Relaxed point defects in MgHgTe2 (R3m)

Each is one defect in a periodic cell, named by the atoms that it adds and removes. Nearby atoms may have rearranged, and its site needn't be the most stable one. Unless it was free, the lattice is the bulk crystal's, which may come from another functional.

One interstitial B atom (BHg12Mg12Te24, charge +3), relaxed in HSE06:
49
Lattice="-9.197 2.6549 -7.4349 -2.2992 -9.2923 -7.4349 -11.4962 1.3275 7.4349" pbc="T T T"
Hg -11.422 -4.409 -11.274
Te -13.852 -5.185 -10.203
Te -9.054 -5.225 -10.148
Mg -4.661 -5.364 -7.394
Mg -18.382 -5.288 -7.391
Mg -13.811 -5.265 -7.402
Mg -9.263 -5.344 -7.374
Mg -22.845 -5.235 -7.398
Mg -11.536 -1.416 -7.413
Mg -6.973 -1.358 -7.383
Te -11.464 1.354 -6.986
Te -16.093 -6.657 -6.703
Te -11.562 -6.677 -6.605
Te -6.96 -6.649 -6.586
Te -18.386 -2.65 -6.612
Te -9.25 -2.694 -6.594
Te -13.835 -2.649 -6.586
Hg -16.131 -6.373 -3.967
Hg -11.081 -6.39 -3.901
Hg -4.807 -2.825 -3.947
Hg -7.046 -6.641 -3.796
Hg -9.278 -2.781 -3.809
Hg -13.81 -2.622 -3.801
Hg -18.242 -2.546 -3.847
Hg -16.051 1.291 -3.78
Hg -7.212 1.6 -3.827
Hg -11.385 1.383 -3.059
Te -6.986 -4.03 -2.778
Te -9.104 -0.115 -2.767
Te -13.764 0.003 -2.787
Te -9.225 -8.046 -2.742
Te -11.58 -3.959 -2.734
Te -16.082 -3.925 -2.746
Te -2.296 -3.479 -2.703
Te -4.196 -0.26 -2.703
Te -18.336 0.007 -2.735
B -2.283 -1.304 -1.894
Mg -6.903 -3.982 -0.001
Mg -13.847 -0.038 0.003
Mg -9.149 -0.04 0.032
Mg -4.698 0.029 0.03
Mg -11.471 -3.977 0.059
Te -16.149 -1.364 0.745
Te -11.498 -1.307 0.745
Te -13.795 -5.249 0.872
Te -6.9 -1.367 0.864
Te -18.333 2.62 0.882
Hg -11.223 -1.354 3.483
Te -11.914 1.128 4.758

One interstitial B atom (BHg12Mg12Te24, charge +2, atomic moments summing to 0.6 μB), relaxed in HSE06:
49
Lattice="-9.197 2.6549 -7.4349 -2.2992 -9.2923 -7.4349 -11.4962 1.3275 7.4349" pbc="T T T"
Hg -11.418 -4.536 -11.328
Te -9.105 -5.36 -10.172
Te -13.883 -5.163 -10.23
Mg -18.423 -5.299 -7.404
Mg -9.275 -5.297 -7.409
Mg -4.688 -5.297 -7.416
Mg -22.819 -5.222 -7.39
Mg -13.828 -5.242 -7.424
Mg -11.499 -1.435 -7.411
Mg -6.989 -1.29 -7.382
Te -11.428 1.338 -6.99
Te -16.102 -6.611 -6.653
Te -11.573 -6.672 -6.637
Te -6.972 -6.631 -6.615
Te -18.414 -2.652 -6.597
Te -13.834 -2.621 -6.577
Te -9.229 -2.685 -6.533
Hg -16.008 -6.373 -3.882
Hg -11.15 -6.441 -3.916
Hg -7.076 -6.594 -3.831
Hg -4.806 -2.777 -3.847
Hg -18.414 -2.625 -3.806
Hg -13.841 -2.56 -3.782
Hg -16.12 1.298 -3.819
Hg -9.373 -2.69 -3.71
Hg -6.524 1.178 -3.65
Hg -11.406 1.385 -3.063
Te -9.083 -0.034 -2.854
Te -9.233 -8.04 -2.768
Te -7.039 -4.005 -2.781
Te -16.118 -3.866 -2.762
Te -13.825 0.051 -2.777
Te -11.649 -3.998 -2.749
Te -2.259 -3.498 -2.701
Te -4.139 -0.231 -2.671
Te -18.349 -0.035 -2.747
B -2.146 -1.366 -1.872
Mg -9.185 -0.038 -0.08
Mg -11.495 -3.986 0.04
Mg -6.929 -3.99 -0.003
Mg -13.896 0.013 0.023
Mg -4.673 0.02 0.039
Te -11.532 -1.299 0.712
Te -16.181 -1.321 0.81
Te -6.927 -1.349 0.828
Te -13.837 -5.235 0.855
Te -18.349 2.652 0.911
Hg -11.203 -1.405 3.432
Te -11.816 1.107 4.742

One interstitial B atom (BHg12Mg12Te24, charge +1), loosely relaxed in HSE06:
49
Lattice="-9.197 2.6549 -7.4349 -2.2992 -9.2923 -7.4349 -11.4962 1.3275 7.4349" pbc="T T T"
Mg -11.516 -6.616 -14.785
Hg -11.629 -3.866 -11.122
Te -13.811 -5.354 -10.161
Te -9.249 -5.135 -10.165
Mg -4.71 -5.522 -7.393
Mg -9.082 -5.447 -7.368
Mg -18.398 -5.28 -7.425
Mg -13.789 -5.295 -7.371
Mg -15.968 -1.279 -7.418
Mg -6.985 -1.285 -7.409
Mg -11.377 -1.44 -7.237
Te -6.906 -7.048 -6.81
Te -16.11 -6.64 -6.611
Te -11.493 -6.634 -6.564
Te -18.308 -2.643 -6.601
Te -13.747 -2.68 -6.468
Te -11.426 1.23 -6.535
Te -9.084 -2.8 -6.439
Hg -4.698 -2.022 -4.261
Hg -6.798 -6.884 -4.08
Hg -16.057 -6.499 -3.828
Hg -18.367 -2.676 -3.795
Hg -11.446 -6.622 -3.748
Hg -11.5 1.317 -3.724
Hg -7.01 1.561 -3.741
Hg -13.696 -2.646 -3.618
Hg -9.111 -2.571 -3.603
Hg -16.156 1.372 -3.614
Te -6.598 -4.13 -2.859
Te -9.148 -7.908 -2.777
Te -13.818 0.028 -2.786
Te -4.639 0.235 -2.779
Te -11.393 -3.983 -2.705
Te -16.076 -3.932 -2.743
Te -18.478 -0.017 -2.748
Te -9.17 0.051 -2.716
Te -2.714 -3.884 -2.617
B -4.764 -3.248 -1.84
Mg -4.67 -1.314 -0.432
Mg -13.803 0.016 -0.034
Mg -11.462 -4.028 0.087
Mg -9.238 0.002 0.064
Te -16.141 -1.406 0.579
Te -13.803 -5.288 0.917
Te -11.564 -1.344 0.871
Te -18.396 2.686 0.87
Te -7.041 -1.373 0.982
Hg -11.218 -1.023 3.61
Te -11.526 1.469 4.717

One interstitial B atom (BHg12Mg12Te24, atomic moments summing to 0.6 μB), loosely relaxed in HSE06:
49
Lattice="-9.197 2.6549 -7.4349 -2.2992 -9.2923 -7.4349 -11.4962 1.3275 7.4349" pbc="T T T"
Hg -11.695 -4.034 -11.247
Te -14.051 -5.225 -10.368
Te -9.367 -5.399 -10.334
Mg -13.863 -5.324 -7.583
Mg -9.278 -5.347 -7.552
Mg -18.459 -5.352 -7.499
Mg -4.672 -5.401 -7.487
Mg -11.58 -1.354 -7.495
Mg -7.004 -1.355 -7.475
Mg -16.129 -1.349 -6.946
Te -6.993 -6.728 -6.764
Te -16.145 -6.653 -6.671
Te -11.582 -6.669 -6.694
Te -9.287 -2.703 -6.697
Te -18.481 -2.707 -6.62
Te -11.55 1.285 -6.643
Te -13.79 -2.747 -6.502
Hg -3.894 -2.274 -4.103
Hg -7.203 -6.29 -3.961
Hg -11.586 -6.688 -3.844
Hg -16.032 -6.48 -3.849
Hg -9.042 -2.991 -3.829
Hg -18.571 -2.755 -3.782
Hg -7.025 1.205 -3.821
Hg -11.386 1.424 -3.767
Hg -16.054 1.359 -3.656
Hg -13.74 -2.651 -3.648
B -7.376 -4.253 -3.261
Te -2.141 -4.031 -2.875
Te -9.263 -0.2 -2.916
Te -13.736 0.028 -2.857
Te -4.565 0.127 -2.89
Te -9.274 -7.944 -2.838
Te -11.511 -4.065 -2.811
Te -16.156 -3.902 -2.831
Te -18.343 -0.095 -2.824
Te -5.87 -3.473 -2.076
Mg -4.661 -0.115 -0.082
Mg -13.814 -0.01 -0.104
Mg -9.249 -0.023 -0.129
Mg -0.076 -0.045 -0.089
Mg -11.57 -4.015 -0.042
Te -16.129 -1.36 0.7
Te -13.863 -5.36 0.774
Te -11.532 -1.353 0.771
Te -18.464 2.622 0.767
Te -6.986 -1.285 0.923
Hg -11.307 -1.339 3.593
Te -11.569 1.291 4.557

One interstitial B atom (BHg12Mg12Te24, charge -1), relaxed in HSE06:
49
Lattice="-9.197 2.6549 -7.4349 -2.2992 -9.2923 -7.4349 -11.4962 1.3275 7.4349" pbc="T T T"
Hg -11.774 -4.006 -11.22
Te -14.158 -5.158 -10.384
Te -9.375 -5.303 -10.328
Mg -18.457 -5.369 -7.555
Mg -13.818 -5.28 -7.614
Mg -9.246 -5.289 -7.53
Mg -11.529 -1.378 -7.508
Mg -6.965 -1.366 -7.483
Mg -4.724 -5.364 -7.403
Mg -16.018 -1.372 -7.237
Te -7.029 -6.707 -6.672
Te -16.118 -6.622 -6.691
Te -11.563 -6.628 -6.66
Te -18.401 -2.714 -6.671
Te -11.563 1.29 -6.672
Te -9.24 -2.658 -6.642
Te -13.735 -2.75 -6.406
Hg -16.079 -6.442 -3.874
Hg -15.992 1.09 -3.882
Hg -11.675 -6.613 -3.783
Hg -7.845 -6.311 -3.836
Hg -18.522 -2.783 -3.83
Hg -4.051 -2.276 -3.849
Hg -7.054 1.34 -3.832
Hg -11.509 1.55 -3.813
Hg -8.69 -2.64 -3.675
Hg -13.651 -2.75 -3.576
B -7.409 -4.305 -3.281
Te -9.517 -8.265 -2.872
Te -2.043 -4.008 -2.891
Te -9.307 -0.016 -2.903
Te -4.621 0.226 -2.89
Te -11.356 -4.04 -2.798
Te -16.136 -3.893 -2.774
Te -18.313 -0.141 -2.848
Te -13.701 -0.033 -2.826
Te -5.557 -4.167 -2.259
Mg -11.549 -4.051 -0.051
Mg -13.834 -0.013 -0.052
Mg -9.252 0.029 -0.113
Mg -4.643 -0.028 -0.108
Mg -0.087 -0.025 -0.098
Te -13.873 -5.343 0.788
Te -11.509 -1.362 0.755
Te -16.12 -1.334 0.831
Te -6.963 -1.33 0.758
Te -18.471 2.636 0.762
Hg -11.237 -1.327 3.574
Te -11.635 1.292 4.543
